Relaxed structures: Ta4ZrNbW2Co4

Biaxial strain was applied to Ta4ZrNbW2Co4 in the (001) plane. Positive strain is tensile. Indices refer to the conventional cell of the ordered crystal (Amm2). The atoms and the rest of the lattice relaxed, so that the only stress is the imposed one.

Ta4ZrNbW2Co4 (Amm2), relaxed in r2SCAN:
{"group": "Amm2", "cell": {"a": 4.959, "b": 8.677, "c": 8.504}, "sites": [["Co", "8f", 0.2484, 0.2476, 0.7515], ["Nb", "2a", 0, 0, 0.657], ["Ta", "4d", 0, 0.1627, 0.0003], ["Ta", "4e", 0.5, 0.1599, 0.5008], ["W", "2a", 0, 0, 0.3432], ["W", "2b", 0.5, 0, 0.829], ["Zr", "2b", 0.5, 0, 0.1589]]}

Ta4ZrNbW2Co4 (Amm2), relaxed in PBEsol:
{"group": "Amm2", "cell": {"a": 4.912, "b": 8.62, "c": 8.494}, "sites": [["Co", "8f", 0.2482, 0.2481, 0.7512], ["Nb", "2a", 0, 0, 0.6577], ["Ta", "4d", 0, 0.1621, 0.9993], ["Ta", "4e", 0.5, 0.1597, 0.5007], ["W", "2a", 0, 0, 0.3438], ["W", "2b", 0.5, 0, 0.831], ["Zr", "2b", 0.5, 0, 0.159]]}

Ta4ZrNbW2Co4 (Amm2), relaxed in r2SCAN+SOC:
{"group": "Amm2", "cell": {"a": 4.961, "b": 8.676, "c": 8.498}, "sites": [["Co", "8f", 0.2483, 0.2477, 0.7516], ["Nb", "2a", 0, 0, 0.6571], ["Ta", "4d", 0, 0.1628, 0.0003], ["Ta", "4e", 0.5, 0.16, 0.5008], ["W", "2a", 0, 0, 0.3431], ["W", "2b", 0.5, 0, 0.8289], ["Zr", "2b", 0.5, 0, 0.1589]]}

Ta4ZrNbW2Co4 (Amm2), relaxed in HSE06:
{"group": "Amm2", "cell": {"a": 4.996, "b": 8.672, "c": 8.394}, "sites": [["Co", "8f", 0.2485, 0.2473, 0.7516], ["Nb", "2a", 0, 0, 0.6562], ["Ta", "4d", 0, 0.1631, 0.0023], ["Ta", "4e", 0.5, 0.1601, 0.5012], ["W", "2a", 0, 0, 0.342], ["W", "2b", 0.5, 0, 0.8258], ["Zr", "2b", 0.5, 0, 0.1591]]}

Ta4ZrNbW2Co4 (Amm2), -0.75% biaxial strain in the (001) plane, relaxed in r2SCAN:
{"group": "Amm2", "cell": {"a": 4.923, "b": 8.611, "c": 8.574}, "sites": [["Co", "8f", 0.2484, 0.248, 0.7513], ["Nb", "2a", 0, 0, 0.6573], ["Ta", "4d", 0, 0.1629, 0.9995], ["Ta", "4e", 0.5, 0.1602, 0.5007], ["W", "2a", 0, 0, 0.3442], ["W", "2b", 0.5, 0, 0.8306], ["Zr", "2b", 0.5, 0, 0.159]]}

Ta4ZrNbW2Co4 (Amm2), -0.75% biaxial strain in the (001) plane, relaxed in PBEsol:
{"group": "Amm2", "cell": {"a": 4.875, "b": 8.555, "c": 8.565}, "sites": [["Co", "8f", 0.2483, 0.2485, 0.751], ["Nb", "2a", 0, 0, 0.6578], ["Ta", "4d", 0, 0.1623, 0.9986], ["Ta", "4e", 0.5, 0.1599, 0.5006], ["W", "2a", 0, 0, 0.3449], ["W", "2b", 0.5, 0, 0.8325], ["Zr", "2b", 0.5, 0, 0.159]]}

Ta4ZrNbW2Co4 (Amm2), -0.75% biaxial strain in the (001) plane, relaxed in r2SCAN+SOC:
{"group": "Amm2", "cell": {"a": 4.923, "b": 8.611, "c": 8.568}, "sites": [["Co", "8f", 0.2483, 0.2481, 0.7513], ["Nb", "2a", 0, 0, 0.6573], ["Ta", "4d", 0, 0.1629, 0.9995], ["Ta", "4e", 0.5, 0.1603, 0.5007], ["W", "2a", 0, 0, 0.3441], ["W", "2b", 0.5, 0, 0.8304], ["Zr", "2b", 0.5, 0, 0.159]]}

Ta4ZrNbW2Co4 (Amm2), -0.75% biaxial strain in the (001) plane, relaxed in HSE06:
{"group": "Amm2", "cell": {"a": 4.958, "b": 8.605, "c": 8.471}, "sites": [["Co", "8f", 0.2487, 0.2479, 0.7513], ["Nb", "2a", 0, 0, 0.6565], ["Ta", "4d", 0, 0.1631, 0.0013], ["Ta", "4e", 0.5, 0.1604, 0.5012], ["W", "2a", 0, 0, 0.3432], ["W", "2b", 0.5, 0, 0.8272], ["Zr", "2b", 0.5, 0, 0.1595]]}

Ta4ZrNbW2Co4 (Amm2), +0.75% biaxial strain in the (001) plane, relaxed in r2SCAN:
{"group": "Amm2", "cell": {"a": 4.997, "b": 8.741, "c": 8.434}, "sites": [["Co", "8f", 0.2483, 0.2473, 0.7517], ["Nb", "2a", 0, 0, 0.6568], ["Ta", "4d", 0, 0.1626, 0.001], ["Ta", "4e", 0.5, 0.1597, 0.501], ["W", "2a", 0, 0, 0.3423], ["W", "2b", 0.5, 0, 0.8277], ["Zr", "2b", 0.5, 0, 0.1588]]}

Ta4ZrNbW2Co4 (Amm2), +0.75% biaxial strain in the (001) plane, relaxed in PBEsol:
{"group": "Amm2", "cell": {"a": 4.949, "b": 8.685, "c": 8.425}, "sites": [["Co", "8f", 0.2481, 0.2479, 0.7514], ["Nb", "2a", 0, 0, 0.6576], ["Ta", "4d", 0, 0.1619, 0.9999], ["Ta", "4e", 0.5, 0.1594, 0.5009], ["W", "2a", 0, 0, 0.3429], ["W", "2b", 0.5, 0, 0.8297], ["Zr", "2b", 0.5, 0, 0.159]]}

Ta4ZrNbW2Co4 (Amm2), +0.75% biaxial strain in the (001) plane, relaxed in r2SCAN+SOC:
{"group": "Amm2", "cell": {"a": 4.998, "b": 8.741, "c": 8.43}, "sites": [["Co", "8f", 0.2483, 0.2474, 0.7518], ["Nb", "2a", 0, 0, 0.657], ["Ta", "4d", 0, 0.1626, 0.001], ["Ta", "4e", 0.5, 0.1598, 0.501], ["W", "2a", 0, 0, 0.3422], ["W", "2b", 0.5, 0, 0.8275], ["Zr", "2b", 0.5, 0, 0.1589]]}

Ta4ZrNbW2Co4 (Amm2), +0.75% biaxial strain in the (001) plane, relaxed in HSE06:
{"group": "Amm2", "cell": {"a": 5.033, "b": 8.735, "c": 8.319}, "sites": [["Co", "8f", 0.2484, 0.2467, 0.752], ["Nb", "2a", 0, 0, 0.6556], ["Ta", "4d", 0, 0.163, 0.0033], ["Ta", "4e", 0.5, 0.1599, 0.5011], ["W", "2a", 0, 0, 0.341], ["W", "2b", 0.5, 0, 0.8245], ["Zr", "2b", 0.5, 0, 0.1586]]}

Ta4ZrNbW2Co4 (Amm2), +1.5% biaxial strain in the (001) plane, relaxed in r2SCAN:
{"group": "Amm2", "cell": {"a": 5.034, "b": 8.806, "c": 8.364}, "sites": [["Co", "8f", 0.2482, 0.247, 0.7519], ["Nb", "2a", 0, 0, 0.6566], ["Ta", "4d", 0, 0.1624, 0.0017], ["Ta", "4e", 0.5, 0.1595, 0.5011], ["W", "2a", 0, 0, 0.3415], ["W", "2b", 0.5, 0, 0.8264], ["Zr", "2b", 0.5, 0, 0.1587]]}

Ta4ZrNbW2Co4 (Amm2), +1.5% biaxial strain in the (001) plane, relaxed in PBEsol:
{"group": "Amm2", "cell": {"a": 4.986, "b": 8.749, "c": 8.358}, "sites": [["Co", "8f", 0.2481, 0.2476, 0.7516], ["Nb", "2a", 0, 0, 0.6576], ["Ta", "4d", 0, 0.1617, 0.0005], ["Ta", "4e", 0.5, 0.1592, 0.5011], ["W", "2a", 0, 0, 0.342], ["W", "2b", 0.5, 0, 0.8284], ["Zr", "2b", 0.5, 0, 0.159]]}

Ta4ZrNbW2Co4 (Amm2), +1.5% biaxial strain in the (001) plane, relaxed in r2SCAN+SOC:
{"group": "Amm2", "cell": {"a": 5.035, "b": 8.806, "c": 8.363}, "sites": [["Co", "8f", 0.2483, 0.2471, 0.752], ["Nb", "2a", 0, 0, 0.6569], ["Ta", "4d", 0, 0.1624, 0.0016], ["Ta", "4e", 0.5, 0.1596, 0.5011], ["W", "2a", 0, 0, 0.3414], ["W", "2b", 0.5, 0, 0.8263], ["Zr", "2b", 0.5, 0, 0.1588]]}

Ta4ZrNbW2Co4 (Amm2), +1.5% biaxial strain in the (001) plane, relaxed in HSE06:
{"group": "Amm2", "cell": {"a": 5.07, "b": 8.8, "c": 8.244}, "sites": [["Co", "8f", 0.2483, 0.2461, 0.7523], ["Nb", "2a", 0, 0, 0.6552], ["Ta", "4d", 0, 0.1629, 0.0041], ["Ta", "4e", 0.5, 0.1597, 0.5011], ["W", "2a", 0, 0, 0.3404], ["W", "2b", 0.5, 0, 0.8234], ["Zr", "2b", 0.5, 0, 0.1583]]}

Ta4ZrNbW2Co4 (Amm2), +1.5% biaxial strain in the (001) plane, other dimensions held, relaxed in r2SCAN:
{"group": "Amm2", "cell": {"a": 5.034, "b": 8.806, "c": 8.503}, "sites": [["Co", "8f", 0.2483, 0.2469, 0.7519], ["Nb", "2a", 0, 0, 0.6564], ["Ta", "4d", 0, 0.1633, 0.0014], ["Ta", "4e", 0.5, 0.1598, 0.5011], ["W", "2a", 0, 0, 0.3425], ["W", "2b", 0.5, 0, 0.8263], ["Zr", "2b", 0.5, 0, 0.1589]]}

Ta4ZrNbW2Co4 (Amm2), +1.5% biaxial strain in the (001) plane, other dimensions held, relaxed in PBEsol:
{"group": "Amm2", "cell": {"a": 4.986, "b": 8.749, "c": 8.494}, "sites": [["Co", "8f", 0.2481, 0.2476, 0.7516], ["Nb", "2a", 0, 0, 0.6574], ["Ta", "4d", 0, 0.1625, 0.0001], ["Ta", "4e", 0.5, 0.1596, 0.501], ["W", "2a", 0, 0, 0.343], ["W", "2b", 0.5, 0, 0.8286], ["Zr", "2b", 0.5, 0, 0.1591]]}

Ta4ZrNbW2Co4 (Amm2), +1.5% biaxial strain in the (001) plane, other dimensions held, relaxed in r2SCAN+SOC:
{"group": "Amm2", "cell": {"a": 5.035, "b": 8.806, "c": 8.498}, "sites": [["Co", "8f", 0.2483, 0.2471, 0.7519], ["Nb", "2a", 0, 0, 0.6567], ["Ta", "4d", 0, 0.1633, 0.0014], ["Ta", "4e", 0.5, 0.1599, 0.501], ["W", "2a", 0, 0, 0.3423], ["W", "2b", 0.5, 0, 0.8262], ["Zr", "2b", 0.5, 0, 0.159]]}

Ta4ZrNbW2Co4 (Amm2), +1.5% biaxial strain in the (001) plane, other dimensions held, relaxed in HSE06:
{"group": "Amm2", "cell": {"a": 5.07, "b": 8.8, "c": 8.397}, "sites": [["Co", "8f", 0.2484, 0.2461, 0.7521], ["Nb", "2a", 0, 0, 0.655], ["Ta", "4d", 0, 0.1638, 0.0041], ["Ta", "4e", 0.5, 0.1599, 0.5011], ["W", "2a", 0, 0, 0.341], ["W", "2b", 0.5, 0, 0.8228], ["Zr", "2b", 0.5, 0, 0.1586]]}
